Relaxed structures from a DFT study of interstitial H near the interface of amorphous Al2O3 on amorphous InGaZnO4

They can include metastable forms and reference structures, such as a clean host or a free molecule. Learned potentials proposed many of the starting structures, and made any amorphous part.

A periodic cell (Al104Ga40HIn40O316Zn40, charge -1), relaxed in HSE06:
541
Lattice="11 11 0 -11 11 0 0 0 25.6374" pbc="T T T"
O -3.413 9.447 0.222
O 7.57 9.453 0.21
O 0.278 9.888 0.219
O 0.269 20.907 0.191
Ga -2.689 3.769 0.297
Ga -2.683 14.755 0.293
In 2.585 3.952 0.453
In 2.582 14.939 0.48
O -5.302 7.179 0.63
Zn -4.089 11.216 0.617
O 5.7 7.184 0.67
Zn 6.915 11.217 0.657
Zn 3.546 11.542 0.685
Zn -7.454 11.562 0.667
In -7.427 7.513 1.046
In -1.578 9.049 1.049
Ga -5.32 16.282 1.049
In -1.586 20.073 1.011
O -2.069 5.355 1.094
In -0.079 6.122 1.13
In 3.554 7.495 1.104
O 1.372 7.69 1.114
O -5.181 14.197 1.149
O -2.006 16.314 1.098
Ga 5.678 16.295 1.07
In -0.034 17.13 1.134
O 1.393 18.716 1.084
O 5.811 14.211 1.167
O 3.832 5.382 1.263
O 3.826 16.396 1.259
O -1.85 2.707 1.562
Zn 0.057 2.894 1.618
O -7.652 9.814 1.556
O 3.358 9.787 1.57
O -7.965 13.225 1.627
O 3.041 13.208 1.644
O -1.905 13.659 1.567
Zn 0.002 13.862 1.602
O 0.401 0.952 1.691
O 0.403 11.934 1.705
Zn 1.482 9.622 1.817
Zn -9.529 9.661 1.783
O 0.918 4.525 2.196
O 0.935 15.452 2.156
O -5.185 11.267 2.288
O 5.79 11.259 2.321
O 8.808 10.557 2.438
O -1.275 7.511 2.538
O -2.143 10.511 2.485
O -1.313 18.539 2.472
Ga -5.169 13.088 2.551
Ga 5.817 13.09 2.563
O -4.614 16.495 2.823
O -4.642 5.545 2.857
Zn -2.561 5.822 2.98
O -6.723 7.704 3.048
Ga 10.369 11.287 3.041
Zn -2.493 16.774 2.972
O 4.263 7.697 3.101
Ga -0.574 11.238 3.082
In -6.73 9.877 3.442
Ga -8.154 13.035 3.431
Ga 2.826 13.022 3.446
Zn -2.121 2.877 3.463
O 0.498 9.713 3.523
In 4.301 9.867 3.454
Zn -2.122 13.805 3.478
O 0.429 20.735 3.453
O 1.099 17.722 3.623
O 7.231 13.015 3.71
O 1.24 6.8 3.787
O -3.8 12.999 3.769
O -6.381 13.634 3.867
O 4.601 13.637 3.874
Ga 1.384 15.882 3.923
Ga -0.211 18.979 3.886
Ga 1.443 4.941 3.95
Ga -0.162 7.963 3.953
Zn -5.964 15.639 4.009
Zn 5.008 15.638 3.99
In 6.078 7.274 4.113
In -3.62 10.875 4.082
In 7.377 10.919 4.111
O -8.097 11.349 4.095
O 2.914 11.328 4.08
O 1.659 3.048 4.349
O -1.697 4.541 4.272
In -5.024 7.302 4.272
O -1.599 15.467 4.258
Zn 2.891 18.117 4.267
O -0.841 1.478 4.42
O 6.067 9.33 4.407
O -4.969 9.355 4.361
O -0.84 12.437 4.427
O 1.643 14.025 4.399
O 3.229 16.186 4.543
O 3.272 5.166 4.6
Zn 3.028 7.142 4.558
O -3.047 17.79 4.843
O -3.148 6.845 4.975
Zn -9.39 10.193 5.017
O -8.035 8.837 5.113
Zn 1.726 10.141 5.088
O 3.185 8.902 5.317
O -2.273 10.088 5.487
O 8.76 10.124 5.474
Ga -5.339 13.36 5.513
O -4.773 15.122 5.511
Zn 0.099 3.092 5.622
Ga 5.555 13.37 5.562
Zn -0.028 14.151 5.619
O 6.136 15.143 5.551
O -0.411 8.123 5.731
O -0.393 19.134 5.668
O 0.862 16.02 5.826
O 0.879 4.966 5.86
O -4.511 11.808 5.88
O 6.497 11.875 5.869
In -2.723 15.87 5.949
In -2.773 4.931 5.973
O 5.129 6.768 5.973
O -5.977 6.865 6.13
In 2.766 4.059 6.401
In -1.273 11.624 6.396
In 9.817 11.649 6.395
In 2.717 15.078 6.373
In -2.4 19.202 6.381
In -2.4 8.221 6.496
O -6.897 13.335 6.593
O 3.965 13.315 6.565
Zn 0.225 6.547 6.748
O -10.18 10.769 6.709
O 0.832 10.791 6.723
Zn 0.253 17.612 6.706
O -1.597 13.717 6.751
O -1.319 2.767 6.939
In -7.161 8.337 6.936
In 4.634 8.549 6.85
Zn -8.31 11.971 7.133
O 1.443 2.558 7.176
Zn 2.439 12.099 7.172
O 1.23 13.708 7.183
O -1.679 6.322 7.333
O -6.888 10.431 7.302
O -1.651 17.326 7.288
Zn -5.409 5.424 7.391
O 4.412 10.555 7.434
Zn -5.353 16.424 7.363
O 6.84 8.725 7.464
O 1.693 18.759 7.615
O 1.545 7.658 7.68
In -4.637 10.836 7.657
In 6.545 10.883 7.685
O -3.636 4.473 7.821
O -3.952 8.839 7.792
O -3.612 15.486 7.81
Ga 0.793 9.313 7.903
Ga 0.775 20.371 7.944
O 4.011 4.526 7.992
O 8.517 11.596 7.997
O 3.965 15.491 7.978
O -2.542 11.475 8.099
In -2.925 13.593 8.461
In 8.053 13.628 8.528
O -4.923 12.898 8.627
Ga -6.588 13.744 8.554
Ga 4.364 13.717 8.577
O -0.909 20.072 8.648
O -0.882 9.141 8.711
O 6.026 12.834 8.686
In 0.204 3.016 8.812
Zn -2.459 5.572 9.003
O -6.836 8.38 9.033
O 4.354 8.438 9.001
O 3.076 12.389 9.015
In 0.298 14.111 8.98
Zn -2.452 16.567 8.97
O -7.7 12.219 9.139
Ga -7.15 10.285 9.192
Ga 3.817 10.262 9.181
O -5.12 6.167 9.28
O 5.947 6.192 9.255
O 1.971 9.824 9.299
Zn 2.321 7.554 9.441
O -9.057 9.829 9.364
O -0.168 1.096 9.58
O -1.557 3.875 9.606
In -4.723 8.183 9.638
In 6.456 8.196 9.646
O -0.048 12.176 9.635
O -1.569 14.815 9.581
Zn 2.26 18.647 9.582
O 7.048 10.202 9.806
O -5.316 10.412 9.77
In -1.623 10.923 9.925
In 9.141 10.861 9.922
O 1.665 3.914 9.977
O 1.743 15.009 10.067
O -2.677 7.104 10.234
Ga -1 7.944 10.183
Zn -9.456 11.546 10.172
Zn 1.656 11.522 10.196
O -2.62 18.067 10.229
Ga -0.974 18.956 10.179
Ga 4.742 5.346 10.345
O 0.493 6.968 10.448
H 4.659 10.845 10.369
O -6.464 14.479 10.355
O 4.527 14.477 10.378
Ga 4.707 16.323 10.395
O 0.52 17.963 10.411
Zn -4.86 12.256 10.543
O 8.086 12.636 10.54
Zn 6.227 12.024 10.57
O -2.909 12.495 10.568
O 3.249 6.482 10.712
O 3.228 17.473 10.789
Ga 2.867 3.047 11.143
Ga 2.903 14.05 11.214
O -1.253 9.417 11.343
O -1.157 20.414 11.336
In 1.222 5.371 11.583
In 1.274 16.412 11.644
In -1.795 2.876 11.697
O -8.843 12.457 11.72
In -1.825 13.834 11.713
O 2.186 12.457 11.759
O -7.629 9.387 11.892
O 3.286 9.355 11.934
O -5.539 5.968 12.045
O 5.461 5.969 12.011
Zn -3.444 6.286 11.973
Ga -6.77 7.555 12.006
Ga 4.192 7.566 11.981
O -5.114 8.527 11.96
O 5.819 8.549 11.997
Zn -3.455 17.278 11.98
O -0.041 3.733 12.179
O -5.732 12.243 12.239
O -0.073 14.755 12.153
O 5.306 12.218 12.256
O -2.841 4.547 12.429
Zn -6.019 10.364 12.432
O -2.87 15.519 12.402
O 2.857 4.301 12.463
Zn 4.874 10.365 12.485
O 2.871 15.286 12.549
O -0.852 1.192 12.866
O -0.848 12.181 12.856
Ga 0.975 1.32 13.115
Ga -1.225 8.94 13.124
Ga 0.98 12.305 13.133
Ga -1.21 19.939 13.107
O -2.716 7.765 13.225
O -2.733 18.781 13.195
Zn 4.346 4.959 13.422
Ga -8.73 9.126 13.366
Ga 2.223 9.087 13.393
O 3.269 7.302 13.534
O 0.509 8.256 13.488
Zn 4.384 15.927 13.458
O 3.271 18.359 13.537
O 0.545 19.27 13.469
O 0.625 5.591 13.687
Ga 6.649 8.466 13.749
Ga -5.071 13.074 13.702
Ga 5.962 13.053 13.712
O 0.613 16.598 13.692
Ga -4.323 8.451 13.771
O -3.219 13.209 13.816
O 7.803 13.214 13.843
Al 0.012 3.994 13.929
Al -0.005 14.993 13.905
O -9.469 10.779 13.951
O 1.507 10.765 13.972
O -5.131 14.878 14.015
O 5.893 14.86 14.035
Al -3.221 4.076 14.083
O -4.763 10.2 14.085
O 6.218 10.207 14.106
Al -3.238 15.074 14.069
O 1.042 2.643 14.366
O 1.031 13.652 14.356
O -1.519 9.94 14.613
O 9.485 9.934 14.599
Al 0.638 6.95 14.706
Al 0.649 17.974 14.695
In -1.706 12.068 14.815
In 9.304 12.062 14.817
O -1.519 14.867 14.845
O -1.507 3.879 14.863
O -3.52 16.585 15.049
O -3.521 5.586 15.066
O -7.906 9.233 15.133
O 3.08 9.211 15.13
O -5.255 7.62 15.23
O 5.74 7.611 15.229
Al -7.347 7.514 15.346
Al 3.652 7.496 15.339
O 4.139 5.693 15.381
O -5.686 12.466 15.379
O 5.327 12.469 15.397
O 4.145 16.708 15.378
O -0.805 18.23 15.633
O -0.804 7.223 15.658
Al -9.06 10.445 15.692
Al 1.945 10.439 15.705
Al -4.82 10.945 15.682
Al 6.184 10.944 15.698
Al -5.155 5.685 15.846
O 1.981 6.762 15.785
Al -5.158 16.679 15.829
O 1.986 17.767 15.776
O 3.078 3.408 15.883
O 3.08 14.413 15.878
Al 1.401 2.543 16.131
Al 2.494 5.057 16.148
Al -2.373 6.492 16.107
Al -1.171 8.97 16.068
Al 1.399 13.546 16.124
Al 2.493 16.061 16.142
Al -2.371 17.492 16.091
Al -1.178 19.973 16.057
O -3.182 11.311 16.235
O 7.83 11.296 16.243
O -8.761 12.012 16.329
O 2.241 12.016 16.325
O -0.464 1.884 16.435
O 0.71 4.273 16.404
O -2.811 8.258 16.384
O 8.187 8.251 16.383
O 0.455 9.666 16.406
O -0.467 12.885 16.419
Al -6.4 13.759 16.439
Al 4.603 13.763 16.441
O 0.708 15.274 16.404
O 0.453 20.667 16.396
Al -1.147 3.581 16.688
Al -1.149 14.58 16.682
O -5.471 9.766 16.805
O 5.525 9.761 16.812
O -5.24 15.092 16.785
O 5.755 15.102 16.802
Al -4.493 8.23 16.939
Al 6.501 8.22 16.931
O -2.079 5.128 17.226
O -2.916 13.793 17.234
O 8.081 13.789 17.237
O -2.075 16.13 17.211
O -7.026 7.682 17.305
O 3.974 7.677 17.308
O -4.332 6.404 17.367
O -4.333 17.39 17.361
Al -3.706 4.291 17.639
Al -3.706 15.3 17.629
O -8.283 10.166 17.703
O 2.719 10.167 17.695
Al -3.091 12.147 17.787
Al 7.909 12.142 17.789
O 2.6 5.227 17.911
Al -6.811 9.328 17.855
Al 4.188 9.321 17.861
O -6.7 12.918 17.945
O 4.297 12.926 17.948
O 2.599 16.231 17.904
O 1.535 2.542 18.122
Al 0.973 9.576 18.114
O 1.531 13.541 18.12
Al 0.972 20.577 18.107
Al -8.369 12.05 18.168
Al 2.633 12.054 18.167
Al 2.753 6.894 18.355
Al 2.753 17.898 18.353
O -0.712 3.485 18.537
Al 1.124 4.325 18.505
O -0.714 14.483 18.533
Al 1.122 15.327 18.498
O 1.381 7.946 18.584
O -0.811 9.081 18.589
O 1.377 18.945 18.575
O -0.812 20.082 18.586
Al -0.107 1.792 18.712
O -4.268 8.497 18.721
O 6.726 8.49 18.717
O -4.505 11.534 18.66
O 6.491 11.532 18.659
Al -0.105 12.794 18.724
O -1.664 11.805 18.762
O 9.332 11.805 18.767
O 0.096 5.751 18.859
O -10.142 11.19 18.867
O 0.862 11.188 18.874
O 0.094 16.751 18.852
Al -3.8 6.783 19.15
Al -3.803 17.78 19.145
Al -1.545 5.039 19.219
Al -1.546 16.038 19.215
O -3.548 4.731 19.341
O -2.067 6.826 19.345
Al -0.31 7.426 19.283
O -3.546 15.731 19.335
O -2.069 17.824 19.339
Al -0.313 18.426 19.275
Al -5.88 12.497 19.484
Al 5.12 12.499 19.484
O 4.548 9.349 19.642
O -6.447 9.351 19.635
Al -1.51 10.297 19.669
Al 9.484 10.295 19.667
Al -4.616 9.966 19.799
Al 6.38 9.961 19.796
O -7.654 11.868 19.899
O 3.344 11.871 19.899
O 3.467 6.765 19.968
O 3.469 17.764 19.964
O 1.841 4.268 20.307
O 1.839 15.27 20.305
O -5.049 6.385 20.354
O 5.952 6.386 20.356
O 0.437 1.895 20.494
O -3.002 10.171 20.51
O 7.992 10.165 20.51
O 0.439 12.892 20.502
O -5.014 13.796 20.456
O 5.984 13.794 20.461
Al -6.145 7.765 20.745
Al -10.035 11.182 20.746
Al 4.85 7.763 20.755
O -8.945 9.743 20.849
Al 0.972 11.178 20.754
Al -4.849 15.619 20.782
Al 6.147 15.618 20.786
O -1.234 4.704 20.947
O 2.067 9.742 20.864
O -5.422 11.347 20.889
O 5.574 11.347 20.889
O -1.23 15.701 20.942
Al 2.938 5.465 21.026
O 0.113 7.453 21.005
Al -7.254 10.445 20.953
Al 3.755 10.457 20.959
Al 2.938 16.466 21.025
O 0.108 18.453 20.997
O -0.562 10.358 21.107
O -0.569 21.363 21.105
Al 1.307 3.026 21.443
Al 1.308 14.029 21.445
O -4.791 8.781 21.454
O 6.203 8.78 21.46
O 4.368 4.566 21.616
O 4.362 15.56 21.617
Al 0.069 5.763 21.806
Al 1.669 8.151 21.776
Al -4.396 12.657 21.812
Al 6.594 12.657 21.821
Al 0.068 16.765 21.803
Al 1.662 19.157 21.763
O -7.373 8.276 22
O 3.624 8.251 22.023
Al -3.404 9.615 22.134
Al 7.589 9.618 22.137
O 1.841 17.282 22.145
O 1.84 6.273 22.152
O -2.735 13.339 22.244
O -3.82 4.849 22.302
O 8.255 13.341 22.252
O -3.817 15.846 22.3
Al -2.137 4.196 22.387
Al -2.129 15.197 22.385
O -8.314 13.452 22.476
O 2.682 13.45 22.483
O 0.455 3.985 22.624
O -9.999 11.432 22.555
O 1.005 11.425 22.564
O 0.455 14.989 22.626
O -7.137 10.935 22.75
O 3.868 10.937 22.76
Al -0.392 10.215 22.888
Al -6.857 14.357 22.89
Al 4.137 14.359 22.901
Al -0.398 21.225 22.883
O -1.946 9.062 22.992
O 9.05 9.069 22.994
O -4.003 11.1 23.005
O 6.988 11.101 23.011
O -1.207 5.926 23.086
O -5.392 13.389 23.113
O 5.604 13.393 23.124
O -1.217 16.929 23.076
O 0.757 8.819 23.276
Al -8.531 11.857 23.298
Al 2.47 11.856 23.309
O 0.755 19.831 23.258
O -5.968 6.448 23.578
O 5.039 6.44 23.616
Al -6.844 7.917 23.619
Al 4.145 7.901 23.647
Al -4.428 5.75 23.708
Al -5.65 10.829 23.712
Al 5.348 10.825 23.735
Al -4.416 16.749 23.708
Al -1.72 18.45 23.748
Al -1.72 7.447 23.751
Al -2.297 12.714 23.859
Al 8.692 12.725 23.87
O -1.687 3.543 24.191
O -3.417 7.148 24.181
O -5.622 9.126 24.233
O 5.362 9.119 24.246
O -1.013 11.514 24.18
O 9.984 11.533 24.175
O -1.682 14.537 24.188
O -3.416 18.15 24.192
Al 0.099 3.926 24.308
Al 0.107 14.916 24.313
O -6.938 14.471 24.654
O 4.051 14.465 24.666
O 2.838 19.053 24.742
O 2.832 8.026 24.777
Al 1.047 8.37 25.01
O -8.849 11.54 24.956
O 2.155 11.529 24.967
Al -5.286 13.631 25.002
Al 5.71 13.642 25.017
Al 1.047 19.385 24.987
O -4.316 4.6 25.097
O -4.295 15.603 25.099
O 0.987 5.126 25.211
O -0.744 7.647 25.222
Al -4.436 8.207 25.184
Al 6.548 8.199 25.193
O -5.81 11.804 25.198
O 5.195 11.805 25.219
O -3.501 12.947 25.158
O 7.499 12.958 25.181
O 0.999 16.118 25.206
O -0.73 18.65 25.206
O 0.594 2.571 25.308
O 0.577 13.55 25.31
Al 0.437 0.744 25.469
Al 0.442 11.722 25.483
